Relaxed surfaces of ZrThO4 (P21)

Miller indices refer to the conventional cell with roughly a = 5.5 Å, b = 5.4 Å, c = 5.4 Å, beta = 90.5°. A slab's termination, or an adsorbate's site, needn't be the most stable one. Unless it was free, the lattice is the bulk crystal's, which may come from another functional.

A (111) slab (64 O, 16 Th and 16 Zr atoms), relaxed in r2SCAN with the first 38 atoms held:
96
Lattice="7.6754 0 0 0.1709 13.2138 0 0 0 28.1385" pbc="T T F"
O 2.935 6.139 11.893
O 6.858 12.746 11.893
Zr 0.944 0.361 12.144
Zr 4.867 6.968 12.144
Th 4.666 0.492 12.221
Th 0.913 7.099 12.221
Th 3.01 3.868 12.322
Th 6.933 10.475 12.322
Zr 6.732 3.899 12.471
Zr 2.979 10.506 12.471
O 4.931 2.69 13.021
O 1.178 9.297 13.021
O 6.668 6.06 13.114
O 2.916 12.667 13.114
O 0.988 3.872 13.337
O 4.911 10.479 13.337
O 0.382 0.737 14.069
O 4.305 7.344 14.069
O 5.119 0.477 14.597
O 3.541 4.442 14.628
O 1.367 7.083 14.597
O 7.464 11.049 14.628
O 6.479 3.858 14.706
O 2.727 10.465 14.706
O 2.935 1.778 15.022
O 6.858 8.385 15.022
Zr 4.867 2.607 15.274
Zr 1.115 9.214 15.274
Th 0.913 2.738 15.351
Th 4.837 9.345 15.351
Th 6.933 6.114 15.452
Th 3.181 12.721 15.452
Zr 2.979 6.145 15.601
Zr 6.903 12.752 15.601
O 6.668 1.699 16.244
O 1.178 4.936 16.15
O 2.916 8.306 16.244
O 5.102 11.543 16.15
O 0.465 9.358 8.112
O 2.475 5.972 8.494
O 5.055 9.424 8.458
O 6.494 12.647 8.45
O 3.498 13.162 8.476
O 1.175 2.778 8.563
O 6.412 3.762 8.598
O 7.022 6.359 8.617
O 2.848 10.582 8.947
Zr 0.762 4.892 8.999
Th 0.79 11.434 8.993
Th 4.701 5.087 9.112
Zr 4.763 11.488 9.084
Th 6.798 1.638 9.24
Th 2.923 8.364 9.153
Zr 6.734 8.393 9.249
Zr 2.689 1.584 9.447
O 0.97 0.428 9.885
O 3.195 3.661 9.93
O 4.772 7.147 9.855
O 6.737 10.472 10.049
O 4.757 1.46 10.134
O 0.993 8.009 10.221
O 0.473 4.924 10.94
O 4.357 11.683 11.005
O 5.19 4.908 11.402
O 3.453 8.815 11.446
O 1.378 11.458 11.421
O 7.253 2.176 11.479
O 2.528 1.626 11.59
O 6.447 8.219 11.555
O 4.93 5.956 16.509
O 1.252 12.498 16.502
O 4.251 3.08 17.137
O 0.671 9.635 17.217
O 1.269 2.757 17.604
O 6.799 12.718 17.648
O 3.547 0.275 17.708
O 7.482 6.673 17.739
O 5.258 9.157 17.663
O 2.691 6.14 17.776
Zr 1.049 4.795 18.24
Zr 7.164 8.567 18.536
Zr 5.185 11.662 18.52
Th 3.184 8.351 18.599
Th 1.109 11.751 18.628
Th 6.486 1.629 18.723
Zr 2.861 1.922 18.678
Th 4.649 4.945 18.668
O 6.858 4.058 18.783
O 3.233 10.792 18.804
O 1.116 0.712 19.34
O 6.845 10.582 19.267
O 2.508 4.082 19.396
O 4.744 7.029 19.49
O 4.598 2.491 19.585
O 1.152 8.452 19.608
O 5.59 13.086 19.763

A (111) slab (32 O, 8 Th and 8 Zr atoms), relaxed in r2SCAN with the first 20 atoms held:
48
Lattice="7.5981 0 0 3.7905 6.6742 0 0 0 27.4064" pbc="T T F"
O 2.129 0.166 11.467
O 5.5 0.752 11.498
O 7.458 3.019 11.576
O 3.71 5.584 11.893
Zr 7.75 0.999 12.144
Th 9.474 4.3 12.221
Th 5.721 4.527 12.322
Zr 3.742 1.105 12.471
O 7.694 5.616 13.021
O 1.831 2.117 13.114
O 4.719 2.771 13.337
O 7.146 0.696 14.069
O 9.712 4.687 14.597
O 5.484 5.273 14.628
O 3.652 0.865 14.706
O 7.502 3.43 15.022
Zr 7.735 5.519 15.274
Th 5.668 2.146 15.351
Th 1.915 2.374 15.452
Zr 3.726 5.625 15.601
O 7.269 5.065 8.106
O 5.766 2.388 8.494
O 3.642 5.178 8.478
O 1.795 2.83 8.621
Th 5.633 6.403 9.014
Th 5.692 0.042 9.143
O 3.684 1.014 9.094
Zr 3.828 3.14 9.14
Zr 7.525 3.401 9.2
O 7.664 0.968 9.911
O 5.634 4.397 10.109
O 8.674 4.94 10.309
O 3.455 2.882 11.118
O 3.885 3.466 16.255
O 9.367 6.635 16.344
O 1.051 0.535 16.585
O 7.166 5.28 17.343
O 5.813 2.443 17.722
O 9.275 3.052 17.842
O 3.546 5.404 17.919
Zr 4.014 3.366 18.306
Th 5.57 0.101 18.623
Th 1.67 0.023 18.662
Zr 7.496 3.651 18.658
O 3.63 1.393 18.951
O 7.507 1.186 19.408
O 5.46 4.406 19.377
O 8.391 5.033 19.735

A (101) slab (24 O, 6 Th and 6 Zr atoms), relaxed in r2SCAN with the first 12 atoms held:
36
Lattice="5.3677 0 0 0 7.6754 0 0 0 25.9379" pbc="T T F"
O 4.905 4.134 11.662
O 2.707 1.007 11.949
O 0.056 1.196 11.939
Th 1.343 6.762 12.068
Zr 1.404 2.809 12.207
O 1.931 4.74 12.895
O 4.615 6.687 13.043
Zr 4.088 0.944 13.731
Th 4.026 4.666 13.87
O 2.74 2.556 13.999
O 0.023 2.745 13.989
O 2.221 7.293 14.276
O 0.131 0.5 8.149
O 2.72 4.758 8.14
O 0.154 5.002 8.13
Th 1.401 2.887 8.219
O 2.577 0.851 8.296
Zr 1.352 6.623 8.528
O 4.818 2.862 9.251
Zr 4.156 4.763 9.699
Th 4.046 0.851 9.959
O 2.72 6.44 10.145
O 0.037 6.523 10.152
O 2.208 3.105 10.287
O 4.892 0.647 15.651
O 2.721 4.904 15.786
O 0.036 4.987 15.793
Th 1.362 2.902 15.979
Zr 1.472 6.665 16.239
O 2.134 0.891 16.687
Zr 4.036 4.805 17.41
O 5.261 2.902 17.642
Th 4.085 0.865 17.719
O 2.815 3.252 17.789
O 2.838 6.426 17.808
O 0.036 6.669 17.798

A (11-1) slab (32 O, 8 Th and 8 Zr atoms), relaxed in r2SCAN with the first 20 atoms held:
48
Lattice="7.5981 0 0 3.7766 6.6918 0 0 0 27.2713" pbc="T T F"
O 7.696 1.028 11.301
O 9.415 4.404 11.485
Th 9.499 6.682 12.072
O 5.486 2.41 12.19
Zr 7.736 3.102 12.187
Zr 3.728 3.445 12.204
Th 5.654 6.507 12.248
O 2.115 2.174 12.727
O 7.132 4.795 13.151
O 3.638 5.451 13.219
O 4.721 0.318 14.073
O 7.503 2.128 14.053
O 3.89 3.194 14.422
O 5.609 6.57 14.606
Th 1.917 2.156 15.193
O 9.278 4.576 15.311
Zr 3.93 5.267 15.309
Zr 7.52 5.611 15.325
Th 5.67 1.981 15.37
O 5.907 4.34 15.848
O 8.462 2.571 7.957
O 3.666 4.955 8.006
O 5.48 2.088 8.402
O 7.559 5.626 8.368
Th 5.555 4.441 8.863
Th 9.396 4.302 9.008
Zr 3.936 0.874 9.193
Zr 7.513 1.345 9.164
O 1.719 0.285 9.31
O 9.623 6.664 9.75
O 3.386 2.752 10.082
O 7.347 3.286 10.19
O 4.853 4.8 11.06
O 3.732 0.269 11.164
O 7.244 0.344 16.391
O 3.713 0.851 16.446
O 3.664 4.423 17.327
O 8.844 2.343 17.354
O 5.661 2.064 17.713
O 7.632 5.311 17.8
Zr 4.115 0.8 18.42
Zr 7.533 1.021 18.368
Th 5.68 4.269 18.386
Th 9.438 4.04 18.652
O 5.277 6.515 18.9
O 9.62 6.566 19.132
O 3.52 2.499 19.328
O 7.498 2.946 19.419

A (11-1) slab (128 O, 32 Th and 32 Zr atoms), relaxed in r2SCAN with the first 80 atoms held:
192
Lattice="15.1962 0 0 7.5531 13.3836 0 0 0 28.1258" pbc="T T F"
Th 9.499 6.682 12.072
Th 17.097 6.682 12.072
Th 13.276 13.374 12.072
Th 20.874 13.374 12.072
O 5.486 2.41 12.19
O 13.084 2.41 12.19
Zr 7.736 3.102 12.187
Zr 15.334 3.102 12.187
Zr 3.728 3.445 12.204
Zr 11.326 3.445 12.204
Th 5.654 6.507 12.248
Th 13.253 6.507 12.248
O 9.263 9.102 12.19
O 16.861 9.102 12.19
Zr 11.513 9.794 12.187
Zr 19.111 9.794 12.187
Zr 7.504 10.137 12.204
Zr 15.102 10.137 12.204
Th 9.431 13.199 12.248
Th 17.029 13.199 12.248
O 2.115 2.174 12.727
O 9.713 2.174 12.727
O 5.892 8.866 12.727
O 13.49 8.866 12.727
O 7.132 4.795 13.151
O 14.73 4.795 13.151
O 3.638 5.451 13.219
O 11.236 5.451 13.219
O 10.908 11.487 13.151
O 18.506 11.487 13.151
O 7.415 12.143 13.219
O 15.013 12.143 13.219
O 4.721 0.318 14.073
O 12.319 0.318 14.073
O 7.503 2.128 14.053
O 15.101 2.128 14.053
O 8.497 7.01 14.073
O 16.096 7.01 14.073
O 11.28 8.819 14.053
O 18.878 8.819 14.053
O 3.89 3.194 14.422
O 11.488 3.194 14.422
O 7.666 9.886 14.422
O 15.264 9.886 14.422
O 5.609 6.57 14.606
O 13.207 6.57 14.606
O 9.386 13.262 14.606
O 16.984 13.262 14.606
Th 1.917 2.156 15.193
Th 9.515 2.156 15.193
Th 5.693 8.848 15.193
Th 13.291 8.848 15.193
O 9.278 4.576 15.311
O 16.876 4.576 15.311
Zr 3.93 5.267 15.309
Zr 11.528 5.267 15.309
Zr 7.52 5.611 15.325
Zr 15.118 5.611 15.325
O 13.055 11.268 15.311
O 20.653 11.268 15.311
Zr 7.707 11.959 15.309
Zr 15.305 11.959 15.309
Zr 11.296 12.302 15.325
Zr 18.894 12.302 15.325
Th 5.67 1.981 15.37
Th 13.268 1.981 15.37
Th 9.447 8.673 15.37
Th 17.045 8.673 15.37
O 5.907 4.34 15.848
O 13.505 4.34 15.848
O 9.684 11.031 15.848
O 17.282 11.031 15.848
O 7.147 0.269 16.273
O 14.745 0.269 16.273
O 3.654 0.925 16.34
O 11.252 0.925 16.34
O 10.924 6.961 16.273
O 18.522 6.961 16.273
O 7.43 7.616 16.34
O 15.029 7.616 16.34
O 11.108 4.861 7.931
O 12.173 9.298 7.945
O 5.006 2.112 8.026
O 17.597 8.82 8.008
O 8.227 2.355 8.08
O 7.39 11.635 8.06
O 15.075 12.177 8.148
O 13.271 1.989 8.252
O 15.119 5.439 8.281
O 9.292 8.664 8.253
O 19.029 12.114 8.302
O 3.765 5.601 8.405
O 7.313 5.649 8.419
O 11.1 12.34 8.423
O 1.643 1.362 8.594
O 5.575 8.22 8.64
Th 12.948 4.288 8.839
Th 5.522 4.116 8.939
Th 9.261 10.878 8.866
Th 16.982 10.955 8.854
Th 13.088 11.079 8.914
Zr 7.662 0.737 9.036
Th 9.249 4.22 9.022
Zr 18.82 7.705 9.039
Zr 3.757 0.966 9.05
Th 17.013 4.398 9.107
Zr 15.022 7.411 9.13
Zr 7.683 7.593 9.085
Th 20.808 10.813 9.098
Zr 11.553 0.725 9.156
Zr 14.943 1.287 9.216
O 13.045 6.913 9.214
Zr 11.229 8.018 9.174
O 14.957 9.454 9.191
O 9.544 0.108 9.334
O 5.745 0.05 9.657
O 11.078 2.726 9.732
O 9.637 6.624 9.684
O 16.993 6.672 9.69
O 21.009 13.265 9.714
O 3.462 2.962 9.976
O 15.025 3.232 9.96
O 7.434 9.556 10.004
O 11.077 9.932 10.136
O 18.767 9.948 10.093
O 7.233 3.472 10.247
O 16.175 11.411 10.943
O 8.617 11.634 10.908
O 3.636 0.375 11.04
O 12.467 4.766 10.984
O 4.82 4.869 10.987
O 7.433 7.005 11.002
O 11.358 0.348 11.115
O 15.026 7.209 11.107
O 7.703 0.97 11.246
O 19.057 7.629 11.213
O 15.296 1.044 11.271
O 11.468 7.722 11.33
O 13.24 11.027 11.311
O 9.45 4.363 11.41
O 16.923 4.427 11.412
O 20.789 11.056 11.432
O 8.438 2.565 17.099
O 11.201 4.175 17.06
O 15 10.909 17.131
O 16.283 2.449 17.19
O 3.679 4.416 17.249
O 12.393 8.994 17.221
O 20.121 9.086 17.244
O 7.498 11.163 17.287
O 19.164 12.016 17.384
O 5.596 2.118 17.629
O 7.6 5.309 17.564
O 9.381 8.771 17.643
O 11.436 12.006 17.623
O 13.301 2.012 17.662
O 17.064 8.754 17.744
O 15.163 5.361 17.773
Zr 15.125 1.023 18.35
Zr 7.43 1.096 18.317
Th 5.706 4.279 18.328
Zr 15.613 7.395 18.322
Th 9.524 10.967 18.345
O 9.224 0.188 18.388
Zr 3.957 0.756 18.373
Th 13.108 4.101 18.435
Zr 7.637 7.526 18.399
Zr 11.154 7.756 18.388
Zr 18.945 7.791 18.405
Zr 11.52 0.588 18.512
Th 9.426 4.117 18.488
Th 17.011 4.037 18.626
Th 17.086 11.194 18.623
Th 13.438 10.643 18.716
Th 20.722 10.877 18.677
O 9.319 13.377 18.725
O 5.531 6.651 18.76
O 12.163 6.065 18.923
O 5.743 0.005 19.039
O 21.21 13.204 19.026
O 17.384 6.436 19.091
O 9.336 6.602 19.068
O 3.434 2.53 19.243
O 11.119 2.604 19.189
O 14.356 8.502 19.21
O 7.206 9.266 19.262
O 15.131 2.861 19.419
O 7.475 3.008 19.362
O 11.173 9.601 19.409
O 18.977 9.468 19.473
O 18.745 12.423 19.739
O 15.287 11.2 19.777
